Relaxed surfaces of MgCoSi2 (Cmcm)

Miller indices refer to the conventional cell with roughly a = 3.6 Å, b = 8.9 Å, c = 6.9 Å. A slab's termination, or an adsorbate's site, needn't be the most stable one. Unless it was free, the lattice is the bulk crystal's, which may come from another functional.

A (041) slab (8 Co, 8 Mg and 16 Si atoms), relaxed in RPBE:
32
Lattice="3.6499 0 0 1.825 14.5249 0 0 0 22.2156" pbc="T T F"
Si 1.825 12.91 7.189
Co 3.65 0.687 7.76
Mg 3.65 4.08 7.825
Mg 3.65 8.104 7.759
Si 1.825 2.034 7.973
Si 1.825 10.315 8.119
Co 3.65 11.708 8.176
Si 3.65 14.012 8.464
Si 1.825 6.154 9.129
Co 1.825 8.537 9.686
Si 3.65 10.105 9.949
Mg 1.825 12.443 10.063
Mg 3.65 1.24 10.173
Si 1.825 3.519 10.164
Co 3.65 5.009 10.216
Si 3.65 7.338 10.549
Si 3.65 14.181 11.667
Co 1.825 1.984 11.999
Mg 1.825 5.753 12.043
Si 3.65 3.474 12.051
Mg 1.825 9.076 12.152
Si 3.65 11.413 12.267
Co 1.825 12.981 12.53
Si 3.65 0.839 13.087
Si 3.65 7.507 13.752
Co 3.65 9.81 14.039
Si 1.825 11.204 14.096
Si 3.65 4.96 14.242
Mg 1.825 2.913 14.391
Co 1.825 6.307 14.456
Mg 3.65 13.414 14.457
Si 1.825 8.609 15.027

A (041) slab with CO added as an adsorbate (1 C, 16 Co, 16 Mg, 1 O and 32 Si atoms), relaxed in RPBE with the first 34 atoms held:
66
Lattice="7.2999 0 0 1.825 14.5249 0 0 0 22.2156" pbc="T T F"
Si 1.825 12.91 5.939
Si 5.475 12.91 5.939
Co 3.65 0.687 6.51
Co 7.3 0.687 6.51
Mg 3.65 8.104 6.509
Mg 7.3 8.104 6.509
Mg 3.65 4.08 6.575
Mg 7.3 4.08 6.575
Si 1.825 2.034 6.723
Si 5.475 2.034 6.723
Si 1.825 10.315 6.869
Si 5.475 10.315 6.869
Co 3.65 11.708 6.926
Co 7.3 11.708 6.926
Si 3.65 14.012 7.214
Si 7.3 14.012 7.214
Si 1.825 6.154 7.879
Si 5.475 6.154 7.879
Co 1.825 8.537 8.436
Co 5.475 8.537 8.436
Si 3.65 10.105 8.699
Si 7.3 10.105 8.699
Mg 1.825 12.443 8.813
Mg 5.475 12.443 8.813
Mg 3.65 1.24 8.923
Mg 7.3 1.24 8.923
Si 1.825 3.519 8.914
Si 5.475 3.519 8.914
Co 3.65 5.009 8.966
Co 7.3 5.009 8.966
Si 3.65 7.338 9.299
Si 7.3 7.338 9.299
Si 3.65 14.181 10.417
Si 7.3 14.181 10.417
Co 5.475 1.981 10.74
Co 1.823 1.992 10.769
Si 3.656 3.479 10.802
Si 7.291 3.482 10.805
Mg 1.823 5.735 10.784
Mg 5.475 5.741 10.816
Mg 1.823 9.116 10.881
Mg 5.475 9.131 10.856
Si 3.634 11.432 11.017
Si 7.314 11.434 11.02
Co 1.824 12.984 11.272
Co 5.474 12.977 11.285
Si 3.649 0.843 11.825
Si 7.3 0.838 11.833
Si 3.635 7.498 12.426
Si 7.312 7.495 12.436
Co 3.643 9.804 12.789
Co 7.304 9.802 12.789
Si 5.474 11.222 12.827
Si 1.821 11.224 12.87
Si 3.652 4.927 12.987
Si 7.297 4.932 12.99
Mg 5.476 2.824 13.16
Mg 1.824 2.923 13.175
Co 1.827 6.299 13.183
Mg 3.637 13.433 13.209
Mg 7.313 13.453 13.209
Co 5.471 6.333 13.359
Si 5.473 8.705 13.644
Si 1.825 8.587 13.721
C 5.462 6.063 15.099
O 5.457 5.876 16.25
